Relaxed structures: F-43m InAs(110) on P-4m2 InGaSb2(100) [zincblende (110)]

1 cell of InAs(110) on 1 of InGaSb2(100), with [1-10] along [010]; the film is strained by +4.9% and +3.2% in the plane and −2.8% along its normal. The learned potential PET-MAD placed the film on the substrate, for up to three pairs of terminations. DFT then relaxed up to 6 Å on each side of the interface, with the rest of the substrate held and the rest of the film rigid, and the same atoms of each slab alone.

The strained slab of F-43m InAs(110) alone (11 As and 11 In atoms), relaxed in r2SCAN+rVV10:
22
Lattice="4.4447 0 0 0 6.3882 0 0 0 34.56" pbc="T T F"
As 2.19 4.477 6.643
In 4.413 5.741 7.35
In 2.198 2.978 8.845
As 4.418 1.451 8.929
As 2.197 4.597 10.99
In 4.42 6.156 11.038
As 4.416 1.43 13.096
In 2.195 2.975 13.096
As 2.194 4.624 15.187
In 4.418 6.169 15.187
As 4.416 1.43 17.279
In 2.195 2.975 17.279
As 2.194 4.624 19.37
In 4.418 6.169 19.37
As 4.416 1.43 21.461
In 2.195 2.975 21.461
In 4.421 6.156 23.52
As 2.197 4.596 23.571
As 4.418 1.452 25.629
In 2.199 2.977 25.715
In 4.413 5.74 27.208
As 2.19 4.477 27.917

The interface (11 As, 5 Ga, 16 In and 10 Sb atoms), relaxed in r2SCAN+rVV10:
42
Lattice="4.4447 0 0 0 6.3882 0 0 0 57.6" pbc="T T F"
Sb 4.442 1.559 7.013
Ga 2.219 2.757 7.873
In 0.003 0.079 9.445
Sb 2.222 4.736 9.606
Sb 0 1.708 11.773
Ga 2.222 3.194 11.773
In 0 0 13.996
Sb 2.222 4.681 13.996
Sb 0 1.708 16.218
Ga 2.222 3.194 16.218
In 0 0 18.44
Sb 2.222 4.681 18.44
Sb 0 1.708 20.663
Ga 2.222 3.194 20.663
In 0.002 0.015 22.904
Sb 2.224 4.697 22.857
Sb 0.004 1.716 25.14
Ga 2.226 3.206 25.054
Sb 2.227 4.689 27.255
In 0.004 0.015 27.386
In 2.228 3.005 29.538
As 0.006 1.493 29.572
As 2.228 4.668 31.616
In 0.006 6.198 31.626
As 0.006 1.471 33.711
In 2.229 3.014 33.707
As 2.228 4.666 35.801
In 0.007 6.211 35.801
As 0.006 1.472 37.892
In 2.23 3.017 37.892
As 2.228 4.666 39.983
In 0.007 6.211 39.983
As 0.006 1.472 42.074
In 2.23 3.017 42.074
As 2.228 4.666 44.165
In 0.007 6.211 44.165
In 2.233 3.004 46.224
As 0.009 1.443 46.276
As 2.23 4.688 48.333
In 0.011 6.213 48.42
In 2.225 2.588 49.912
As 0.002 1.325 50.621
